Relaxed structures from a DFT study of Ta(NMe2)5 adsorbed on fluorinated α-Al2O3(0001), with 15.3 bridging F per nm²

They can include metastable forms and reference structures, such as a clean host or a free molecule. Learned potentials proposed many of the starting structures, and made any amorphous part.

The free adsorbate (C10H30N5Ta), relaxed in r2SCAN+rVV10:
46
C10H30N5Ta
Ta 0.02 0.044 -0.028
C 0.14 1.598 2.589
N -0.61 0.642 1.802
C -1.735 0.128 2.547
H 0.486 1.177 3.546
H 1.02 1.947 2.047
H -0.481 2.474 2.828
H -2.337 -0.536 1.927
H -2.38 0.942 2.91
H -1.413 -0.438 3.436
C 2.87 -0.924 0.12
N 1.707 -0.596 0.928
C 1.919 -1.04 2.287
H 3.767 -0.422 0.51
H 2.729 -0.611 -0.916
H 3.078 -2.004 0.121
H 1.024 -0.887 2.885
H 2.754 -0.505 2.763
H 2.174 -2.111 2.32
C -2.832 -1.005 -0.98
N -1.944 0.065 -0.589
C -2.714 1.273 -0.343
H -2.286 -1.941 -1.079
H -3.332 -0.789 -1.937
H -3.631 -1.152 -0.236
H -3.248 1.584 -1.252
H -2.067 2.095 -0.032
H -3.471 1.124 0.441
C 1.951 2.31 -0.707
N 0.719 1.609 -1.028
C 0.069 2.212 -2.179
H 2.456 1.841 0.135
H 1.75 3.36 -0.451
H 2.637 2.308 -1.566
H 0.712 2.155 -3.067
H -0.871 1.708 -2.401
H -0.144 3.274 -1.997
C -0.137 -1.59 -2.595
N 0.176 -1.615 -1.182
C 0.471 -2.957 -0.741
H -0.413 -0.584 -2.918
H 0.731 -1.911 -3.19
H -0.97 -2.261 -2.855
H -0.401 -3.623 -0.843
H 1.281 -3.406 -1.336
H 0.774 -2.96 0.306

A slab (Al42C10F42H30N5O42Ta), relaxed in r2SCAN+rVV10 with the first 28 atoms held:
172
Lattice="12.5758 0 0 -6.2879 10.891 0 0 0 30" pbc="T T F"
F 10.91 0.639 5
F 1.387 1.123 5.001
F 3.873 1.349 5.001
F 6.419 2.195 5.001
F 9.472 2.679 5
F -0.618 2.905 5
F 1.928 3.751 5
F 4.981 4.235 5
F 7.466 4.461 5
F -2.563 5.307 5
F 0.489 5.791 5
F 2.975 6.017 5
F 5.521 6.863 5
F -4.002 7.347 5
F -1.516 7.573 5
F 1.03 8.419 5.001
F 4.082 8.903 5
F 6.568 9.129 5
F -3.462 9.975 5
F -0.409 10.459 5
F 2.077 10.684 5
Al 5.391 1.038 5.824
Al 0.899 2.593 5.824
Al 8.984 4.149 5.824
Al 4.492 5.705 5.824
Al 0.001 7.261 5.824
Al -4.49 8.817 5.824
Al 3.594 10.373 5.824
Al 2.696 0.519 6.154
Al 10.78 2.075 6.153
Al 6.289 3.631 6.153
Al 1.797 5.186 6.152
Al -2.694 6.742 6.153
Al 5.391 8.298 6.152
Al 0.899 9.854 6.153
O 4.28 0.076 7.067
O 6.778 0.556 7.066
O 9.604 0.924 7.066
O -0.212 1.632 7.066
O 2.287 2.112 7.066
O 5.113 2.48 7.067
O 7.873 3.188 7.066
O 10.371 3.668 7.066
O 0.622 4.036 7.066
O 3.382 4.744 7.066
O 5.88 5.224 7.066
O 8.706 5.592 7.066
O -1.11 6.3 7.066
O 1.389 6.78 7.066
O 4.215 7.148 7.066
O 6.975 7.856 7.066
O -3.103 8.336 7.066
O -0.276 8.704 7.067
O 2.483 9.412 7.066
O 4.982 9.892 7.065
O -4.767 10.259 7.066
Al 0.001 0 7.881
Al 8.085 1.556 7.882
Al 3.594 3.112 7.882
Al -0.897 4.668 7.881
Al 7.187 6.224 7.881
Al 2.696 7.78 7.88
Al -1.795 9.335 7.883
Al 5.39 1.037 8.427
Al 0.899 2.593 8.426
Al 8.984 4.149 8.426
Al 4.493 5.705 8.426
Al 0.001 7.261 8.426
Al -4.49 8.817 8.426
Al 3.593 10.373 8.425
O 8.362 0.112 9.244
O 11.188 0.482 9.241
O 1.112 0.961 9.242
O 3.87 1.668 9.243
O 6.698 2.038 9.242
O 9.197 2.517 9.241
O -0.621 3.225 9.242
O 2.206 3.594 9.242
O 4.705 4.074 9.243
O 7.464 4.781 9.242
O -2.285 5.151 9.241
O 0.214 5.629 9.242
O 2.972 6.336 9.241
O 5.8 6.706 9.242
O 8.299 7.185 9.243
O -1.519 7.893 9.243
O 1.307 8.263 9.242
O 3.807 8.742 9.24
O 6.566 9.448 9.242
O -3.184 9.818 9.244
O -0.684 10.297 9.245
Al 2.695 0.518 10.163
Al 10.78 2.075 10.161
Al 6.29 3.63 10.161
Al 1.798 5.186 10.162
Al -2.695 6.743 10.163
Al 5.391 8.299 10.162
Al 0.899 9.854 10.165
Al 0.001 0 10.476
Al 8.086 1.556 10.478
Al 3.595 3.111 10.479
Al -0.897 4.669 10.477
Al 7.187 6.224 10.477
Al 2.696 7.781 10.473
Al -1.796 9.336 10.479
F 7.057 0.401 11.313
F 9.601 1.243 11.311
F -0.485 1.469 11.307
F 2.559 1.958 11.308
F 5.112 2.796 11.307
F 7.601 3.025 11.311
F -1.932 3.516 11.306
F 0.618 4.356 11.311
F 3.106 4.578 11.314
F 6.159 5.067 11.311
F 8.701 5.91 11.312
F -1.385 6.137 11.309
F 1.666 6.625 11.306
F 4.212 7.469 11.303
F 6.7 7.692 11.312
F -2.825 8.181 11.313
F -0.281 9.021 11.314
F 2.209 9.246 11.314
F 5.26 9.737 11.311
F -4.774 10.579 11.313
F -2.283 10.805 11.313
H 4.604 5.791 13.346
H -0.561 3.02 13.435
H 0.21 6.936 13.44
H 2.967 6.441 13.53
H 3.844 1.885 13.624
H 1.102 2.432 13.601
H -0.392 5.335 13.901
H 4.449 3.52 13.96
C 3.912 6.281 14.049
C 0.166 2.592 14.14
C -0.087 6.305 14.29
H 4.35 7.263 14.288
H -0.234 1.61 14.44
C 4.147 2.581 14.421
H -0.964 6.788 14.748
H 1.756 8.094 14.788
H 5.027 2.132 14.906
H 2.292 0.839 15.045
N 3.704 5.489 15.236
N 0.997 6.159 15.238
N 0.367 3.452 15.28
H -1.659 4.096 15.324
H 5.724 4.829 15.317
N 3.068 2.792 15.362
C 1.451 7.478 15.648
Ta 2.029 4.493 15.807
C 2.608 1.506 15.86
C 4.951 5.297 15.947
C -0.882 3.671 15.979
H 0.641 8.021 16.157
H 5.356 6.261 16.289
H 2.298 7.406 16.33
H 3.418 0.993 16.398
H -1.278 2.722 16.373
H 1.767 1.628 16.543
H -0.749 4.354 16.819
H 4.811 4.661 16.823
N 2.013 4.561 17.788
H 0.61 6.12 17.916
H 3.414 3.018 18.056
C 2.81 3.705 18.647
C 1.201 5.478 18.567
H 0.515 4.931 19.228
H 1.83 6.117 19.203
H 2.17 3.114 19.316
H 3.484 4.301 19.279

A slab (Al42C10F42H30N5O42Ta), relaxed in r2SCAN+rVV10 with the first 28 atoms held:
172
Lattice="12.5758 0 0 -6.2879 10.891 0 0 0 30" pbc="T T F"
F 10.91 0.639 5
F 1.387 1.123 5.001
F 3.873 1.349 5.001
F 6.419 2.195 5.001
F 9.472 2.679 5
F -0.618 2.905 5
F 1.928 3.751 5
F 4.981 4.235 5
F 7.466 4.461 5
F -2.563 5.307 5
F 0.489 5.791 5
F 2.975 6.017 5
F 5.521 6.863 5
F -4.002 7.347 5
F -1.516 7.573 5
F 1.03 8.419 5.001
F 4.082 8.903 5
F 6.568 9.129 5
F -3.462 9.975 5
F -0.409 10.459 5
F 2.077 10.684 5
Al 5.391 1.038 5.824
Al 0.899 2.593 5.824
Al 8.984 4.149 5.824
Al 4.492 5.705 5.824
Al 0.001 7.261 5.824
Al -4.49 8.817 5.824
Al 3.594 10.373 5.824
Al 2.696 0.519 6.153
Al 10.78 2.074 6.152
Al 6.289 3.631 6.153
Al 1.797 5.186 6.152
Al -2.694 6.742 6.152
Al 5.39 8.298 6.152
Al 0.899 9.854 6.153
O 4.28 0.076 7.066
O 6.778 0.556 7.066
O 9.604 0.924 7.065
O -0.212 1.632 7.065
O 2.287 2.112 7.066
O 5.114 2.48 7.066
O 7.873 3.188 7.066
O 10.371 3.667 7.065
O 0.622 4.035 7.065
O 3.381 4.744 7.066
O 5.88 5.224 7.066
O 8.706 5.591 7.065
O -1.11 6.3 7.066
O 1.388 6.779 7.066
O 4.215 7.147 7.066
O 6.974 7.856 7.065
O -3.103 8.335 7.066
O -0.276 8.703 7.066
O 2.483 9.411 7.066
O 4.982 9.891 7.065
O -4.768 10.259 7.066
Al 0 0 7.88
Al 8.085 1.556 7.881
Al 3.594 3.112 7.88
Al -0.897 4.667 7.88
Al 7.187 6.224 7.881
Al 2.695 7.779 7.881
Al -1.796 9.336 7.881
Al 5.391 1.037 8.426
Al 0.9 2.592 8.425
Al 8.983 4.149 8.425
Al 4.492 5.705 8.426
Al 0.001 7.261 8.426
Al -4.491 8.816 8.425
Al 3.593 10.371 8.425
O 8.362 0.112 9.243
O 11.188 0.48 9.239
O 1.113 0.96 9.241
O 3.87 1.668 9.242
O 6.697 2.038 9.243
O 9.197 2.516 9.241
O -0.62 3.224 9.241
O 2.206 3.594 9.242
O 4.707 4.072 9.241
O 7.463 4.78 9.242
O -2.286 5.149 9.24
O 0.214 5.628 9.241
O 2.972 6.336 9.242
O 5.798 6.706 9.243
O 8.298 7.184 9.24
O -1.52 7.891 9.242
O 1.308 8.262 9.241
O 3.807 8.74 9.242
O 6.565 9.447 9.242
O -3.184 9.818 9.242
O -0.684 10.296 9.242
Al 2.696 0.518 10.163
Al 10.78 2.072 10.158
Al 6.289 3.631 10.164
Al 1.797 5.186 10.162
Al -2.695 6.741 10.16
Al 5.39 8.297 10.164
Al 0.899 9.854 10.163
Al 8.085 1.556 10.478
Al 3.596 3.112 10.475
Al -0.897 4.667 10.476
Al 7.186 6.223 10.477
Al 2.695 7.78 10.476
Al -1.796 9.335 10.476
Al -6.287 10.888 10.475
F 7.057 0.401 11.312
F 9.601 1.243 11.311
F -0.487 1.467 11.302
F 2.567 1.957 11.31
F 5.109 2.798 11.311
F 7.601 3.025 11.312
F -1.928 3.511 11.305
F 0.617 4.358 11.313
F 3.11 4.582 11.306
F 6.158 5.068 11.312
F 8.701 5.91 11.309
F -1.385 6.134 11.309
F 1.662 6.626 11.308
F 4.208 7.465 11.312
F 6.701 7.692 11.312
F -2.831 8.18 11.306
F -0.28 9.022 11.308
F 2.209 9.247 11.313
F 5.259 9.736 11.311
F -4.773 10.579 11.312
F -2.282 10.803 11.312
H 0.983 2.465 13.337
H -1.405 7.778 13.425
H -0.716 2.925 13.535
H 9.372 4.191 13.458
H 0.27 7.234 13.605
H 2.792 6.004 13.661
H -2.7 5.832 13.895
C 0.141 2.486 14.046
H 2.266 4.344 13.983
C -0.572 7.679 14.138
H -0.099 1.436 14.28
C 9.528 4.884 14.298
H -0.292 8.701 14.44
C 2.596 5.268 14.455
H 9.915 2.343 14.807
H 8.541 5.042 14.761
H 3.559 5.082 14.955
H 2.178 7.779 15.07
N 0.459 3.232 15.237
N -2.097 4.345 15.248
H 2.458 2.514 15.323
N -0.948 6.874 15.274
H -2.946 7.601 15.303
N 1.6 5.758 15.383
C 10.04 3.023 15.664
Ta -0.262 5.041 15.814
C 2.013 7.058 15.884
C 1.559 2.618 15.95
C -2.077 7.462 15.965
H 9.065 3.084 16.168
H 1.284 1.607 16.288
H 10.755 2.57 16.352
H 2.963 6.972 16.433
H -1.814 8.453 16.365
H 1.264 7.475 16.559
H 1.834 3.203 16.829
H -2.396 6.836 16.801
N -0.314 4.996 17.795
H -2.378 4.62 17.933
H 1.74 5.359 18.058
C -1.513 4.763 18.579
C 0.844 5.182 18.651
H -1.403 3.871 19.211
H -1.718 5.614 19.245
H 1.014 4.295 19.278
H 0.701 6.038 19.325

A slab (Al42C10F42H30N5O42Ta), relaxed in r2SCAN+rVV10 with the first 28 atoms held:
172
Lattice="12.5758 0 0 -6.2879 10.891 0 0 0 30" pbc="T T F"
F 10.91 0.639 5
F 1.387 1.123 5.001
F 3.873 1.349 5.001
F 6.419 2.195 5.001
F 9.472 2.679 5
F -0.618 2.905 5
F 1.928 3.751 5
F 4.981 4.235 5
F 7.466 4.461 5
F -2.563 5.307 5
F 0.489 5.791 5
F 2.975 6.017 5
F 5.521 6.863 5
F -4.002 7.347 5
F -1.516 7.573 5
F 1.03 8.419 5.001
F 4.082 8.903 5
F 6.568 9.129 5
F -3.462 9.975 5
F -0.409 10.459 5
F 2.077 10.684 5
Al 5.391 1.038 5.824
Al 0.899 2.593 5.824
Al 8.984 4.149 5.824
Al 4.492 5.705 5.824
Al 0.001 7.261 5.824
Al -4.49 8.817 5.824
Al 3.594 10.373 5.824
Al 2.696 0.519 6.153
Al 10.78 2.075 6.152
Al 6.289 3.631 6.153
Al 1.797 5.186 6.152
Al -2.694 6.742 6.152
Al 5.39 8.298 6.152
Al 0.899 9.854 6.152
O 4.28 0.077 7.066
O 6.778 0.557 7.066
O 9.605 0.925 7.066
O -0.212 1.632 7.066
O 2.287 2.112 7.067
O 5.113 2.48 7.067
O 7.873 3.188 7.066
O 10.371 3.668 7.066
O 0.622 4.036 7.066
O 3.381 4.744 7.066
O 5.88 5.224 7.066
O 8.707 5.592 7.065
O -1.11 6.3 7.066
O 1.389 6.779 7.066
O 4.215 7.147 7.065
O 6.975 7.856 7.065
O -3.102 8.336 7.066
O -0.276 8.704 7.066
O 2.483 9.412 7.066
O 4.982 9.892 7.066
O -4.767 10.259 7.066
Al 0.001 0 7.882
Al 8.085 1.556 7.881
Al 3.593 3.112 7.882
Al -0.897 4.668 7.881
Al 7.187 6.224 7.88
Al 2.695 7.78 7.881
Al -1.796 9.336 7.881
Al 5.39 1.039 8.426
Al 0.899 2.593 8.427
Al 8.983 4.15 8.426
Al 4.492 5.705 8.426
Al 0.001 7.261 8.425
Al -4.49 8.818 8.425
Al 3.594 10.373 8.425
O 8.361 0.116 9.239
O 11.188 0.483 9.242
O 1.113 0.961 9.243
O 3.871 1.669 9.244
O 6.697 2.04 9.243
O 9.197 2.518 9.243
O -0.621 3.225 9.242
O 2.206 3.594 9.243
O 4.705 4.074 9.243
O 7.463 4.781 9.241
O -2.284 5.15 9.241
O 0.214 5.629 9.242
O 2.972 6.336 9.242
O 5.8 6.706 9.239
O 8.3 7.186 9.241
O -1.518 7.893 9.242
O 1.307 8.262 9.24
O 3.807 8.74 9.239
O 6.565 9.449 9.24
O -3.183 9.818 9.242
O -0.684 10.297 9.241
Al 2.696 0.519 10.164
Al 10.78 2.075 10.163
Al 6.289 3.632 10.163
Al 1.797 5.187 10.162
Al -2.692 6.742 10.161
Al 5.389 8.298 10.157
Al 0.899 9.856 10.159
Al 0 -0.001 10.478
Al 8.085 1.558 10.477
Al 3.594 3.112 10.479
Al -0.897 4.668 10.477
Al 7.189 6.227 10.475
Al 2.696 7.781 10.477
Al -1.794 9.336 10.476
F 7.055 0.403 11.31
F 9.6 1.242 11.312
F -0.485 1.47 11.31
F 2.566 1.956 11.313
F 5.109 2.803 11.314
F 7.599 3.026 11.312
F -1.926 3.513 11.312
F 0.617 4.355 11.312
F 3.106 4.581 11.312
F 6.161 5.073 11.31
F 8.705 5.906 11.304
F -1.382 6.137 11.31
F 1.664 6.626 11.309
F 4.213 7.462 11.307
F 6.7 7.7 11.302
F -2.823 8.18 11.31
F -0.279 9.023 11.31
F 2.214 9.26 11.296
F 5.25 9.735 11.304
F -4.772 10.575 11.31
F -2.281 10.803 11.313
H -4.262 7.609 13.428
H 4.841 4.754 13.536
H 2.407 7.864 13.518
H 7.118 6.314 13.646
H 3.643 9.137 13.628
H 5.917 10.853 13.596
H -5.43 9.618 13.929
H 3.592 5.93 13.972
C 7.892 6.895 14.151
C 2.877 8.601 14.19
C 4.285 5.195 14.376
H 8.709 6.21 14.429
C 6.488 10.351 14.392
H 2.083 9.315 14.463
H 3.703 4.38 14.833
H 0.819 0.237 14.868
H 6.704 4.368 14.923
H 10.343 0.253 14.968
N 5.188 5.803 15.332
N 7.344 7.564 15.304
N 3.444 7.963 15.35
H -3.706 9.044 15.342
N 5.594 9.725 15.343
H 1.932 6.472 15.461
C 6.159 4.813 15.769
C 4.624 10.705 15.803
Ta 5.4 7.762 15.863
C -4.2 8.309 15.997
C 2.428 7.235 16.082
H 11.421 0.645 16.314
H 5.653 3.989 16.292
H 6.89 5.254 16.448
H -3.417 7.632 16.37
H 1.643 7.918 16.439
H 3.913 10.258 16.498
H -4.612 8.851 16.85
H 2.854 6.729 16.949
N 5.423 7.764 17.844
H 4.888 5.741 18.049
H 5.965 9.786 18.035
C 5.133 6.604 18.667
C 5.743 8.921 18.659
H 5.993 6.343 19.298
H 4.282 6.801 19.335
H 6.616 8.724 19.296
H 4.904 9.181 19.321

A slab (Al42C10F42H30N5O42Ta), relaxed in r2SCAN+rVV10 with the first 28 atoms held:
172
Lattice="12.5758 0 0 -6.2879 10.891 0 0 0 30" pbc="T T F"
F 10.91 0.639 5
F 1.387 1.123 5.001
F 3.873 1.349 5.001
F 6.419 2.195 5.001
F 9.472 2.679 5
F -0.618 2.905 5
F 1.928 3.751 5
F 4.981 4.235 5
F 7.466 4.461 5
F -2.563 5.307 5
F 0.489 5.791 5
F 2.975 6.017 5
F 5.521 6.863 5
F -4.002 7.347 5
F -1.516 7.573 5
F 1.03 8.419 5.001
F 4.082 8.903 5
F 6.568 9.129 5
F -3.462 9.975 5
F -0.409 10.459 5
F 2.077 10.684 5
Al 5.391 1.038 5.824
Al 0.899 2.593 5.824
Al 8.984 4.149 5.824
Al 4.492 5.705 5.824
Al 0.001 7.261 5.824
Al -4.49 8.817 5.824
Al 3.594 10.373 5.824
Al 2.696 0.519 6.153
Al 10.78 2.075 6.152
Al 6.289 3.631 6.153
Al 1.797 5.186 6.152
Al -2.694 6.742 6.152
Al 5.391 8.298 6.152
Al 0.899 9.854 6.153
O 4.28 0.076 7.066
O 6.779 0.556 7.066
O 9.604 0.924 7.066
O -0.212 1.632 7.066
O 2.287 2.112 7.066
O 5.113 2.48 7.066
O 7.873 3.188 7.066
O 10.371 3.668 7.066
O 0.622 4.036 7.066
O 3.381 4.744 7.066
O 5.88 5.224 7.066
O 8.707 5.592 7.066
O -1.11 6.3 7.066
O 1.389 6.78 7.066
O 4.215 7.147 7.066
O 6.975 7.856 7.066
O -3.103 8.336 7.066
O -0.276 8.704 7.066
O 2.483 9.412 7.066
O 4.982 9.892 7.066
O -4.767 10.259 7.066
Al 0.001 0 7.88
Al 8.085 1.556 7.882
Al 3.593 3.112 7.881
Al -0.898 4.668 7.881
Al 7.187 6.224 7.881
Al 2.696 7.78 7.881
Al -1.795 9.335 7.881
Al 5.391 1.038 8.426
Al 0.898 2.594 8.426
Al 8.984 4.149 8.426
Al 4.492 5.705 8.426
Al 0.002 7.261 8.425
Al -4.49 8.818 8.426
Al 3.594 10.373 8.426
O 8.362 0.112 9.243
O 11.188 0.484 9.241
O 1.112 0.962 9.242
O 3.87 1.669 9.242
O 6.698 2.038 9.241
O 9.197 2.517 9.242
O -0.622 3.225 9.243
O 2.205 3.594 9.241
O 4.706 4.073 9.242
O 7.464 4.781 9.241
O -2.285 5.151 9.241
O 0.214 5.63 9.243
O 2.971 6.336 9.241
O 5.799 6.706 9.241
O 8.298 7.186 9.241
O -1.518 7.893 9.24
O 1.308 8.262 9.243
O 3.807 8.74 9.242
O 6.565 9.448 9.241
O -3.184 9.819 9.242
O -0.683 10.297 9.243
Al 2.696 0.52 10.163
Al 10.779 2.075 10.164
Al 6.29 3.63 10.161
Al 1.796 5.186 10.162
Al -2.693 6.744 10.159
Al 5.39 8.298 10.161
Al 0.9 9.854 10.165
Al -0.001 0.002 10.475
Al 8.086 1.555 10.477
Al 3.594 3.112 10.476
Al -0.898 4.668 10.478
Al 7.186 6.224 10.476
Al 2.695 7.779 10.476
Al -1.795 9.337 10.476
F 7.057 0.401 11.312
F 9.6 1.243 11.312
F -0.486 1.469 11.311
F 2.566 1.958 11.311
F 5.111 2.793 11.306
F 7.599 3.024 11.309
F -1.928 3.514 11.312
F 0.617 4.355 11.312
F 3.107 4.582 11.307
F 6.159 5.068 11.31
F 8.703 5.911 11.307
F -1.385 6.137 11.312
F 1.668 6.624 11.313
F 4.211 7.461 11.307
F 6.697 7.691 11.312
F -2.823 8.18 11.305
F -0.281 9.022 11.312
F 2.211 9.247 11.312
F 5.257 9.738 11.305
F -4.775 10.58 11.31
F -2.283 10.803 11.312
H -4.517 8.999 13.336
H 4.706 4.202 13.426
H 8.676 4.479 13.474
H -4.055 7.301 13.54
H 4.315 5.922 13.575
H 4.069 8.758 13.63
H 7.006 4.086 13.917
H 5.763 9.144 13.968
C 4.353 4.978 14.121
C -4.12 8.262 14.051
C 7.999 4.277 14.317
H -3.098 8.587 14.303
H 3.326 4.701 14.408
C 4.797 8.956 14.431
H 8.365 3.356 14.799
H -2.584 5.905 14.8
H 4.463 9.876 14.936
H 2.846 7.302 15.005
N 7.978 5.388 15.246
N 7.631 8.155 15.229
H 5.607 2.994 15.346
N 5.215 5.082 15.272
H -5.345 10.242 15.303
N 4.873 7.842 15.351
C -3.236 5.687 15.66
Ta 6.44 6.613 15.801
C 3.537 7.53 15.832
C -4.989 9.416 15.939
C 5.27 3.824 15.986
H 9.778 4.825 16.183
H -3.209 6.546 16.331
H -3.987 9.695 16.297
H 4.274 3.552 16.368
H 3.115 8.389 16.373
H 3.552 6.672 16.505
H 5.951 3.884 16.837
H 6.924 9.358 16.805
N 6.495 6.599 17.782
H 7.896 5.038 17.93
H 5.104 8.154 18.035
C 7.324 5.706 18.572
C 5.725 7.488 18.632
H 6.707 5.092 19.245
H 8.028 6.272 19.198
H 5.072 6.918 19.307
H 6.387 8.104 19.258

The free adsorbate (C10H30N5Ta), relaxed in r2SCAN+rVV10:
46
C10H30N5Ta
Ta 0 0.002 0.054
C -0.96 0.824 2.835
N -0.009 0.068 2.038
C 0.935 -0.633 2.892
H -0.442 1.54 3.488
H -1.644 1.379 2.196
H -1.549 0.157 3.48
H 1.625 -1.229 2.298
H 0.411 -1.304 3.587
H 1.518 0.075 3.497
C 1.73 1.748 -1.859
N 1.642 0.949 -0.659
C 2.942 0.794 -0.043
H 2.196 2.724 -1.657
H 0.739 1.922 -2.28
H 2.344 1.258 -2.632
H 2.886 0.145 0.832
H 3.336 1.769 0.28
H 3.684 0.359 -0.731
C -1.713 -1.87 -1.753
N -1.636 -0.991 -0.609
C -2.943 -0.795 -0.018
H -0.719 -2.072 -2.152
H -2.321 -1.435 -2.562
H -2.181 -2.83 -1.489
H -3.678 -0.409 -0.74
H -2.895 -0.088 0.812
H -3.339 -1.746 0.368
C -0.548 2.961 0.156
N -1.043 1.704 -0.381
C -2.075 1.966 -1.358
H 0.242 2.791 0.89
H -1.358 3.517 0.65
H -0.142 3.611 -0.632
H -1.719 2.657 -2.138
H -2.388 1.043 -1.842
H -2.957 2.438 -0.9
C 0.545 -2.943 0.359
N 1.045 -1.725 -0.257
C 2.086 -2.051 -1.205
H -0.252 -2.725 1.071
H 0.148 -3.646 -0.388
H 1.35 -3.464 0.897
H 2.964 -2.491 -0.708
H 1.737 -2.793 -1.94
H 2.404 -1.163 -1.746
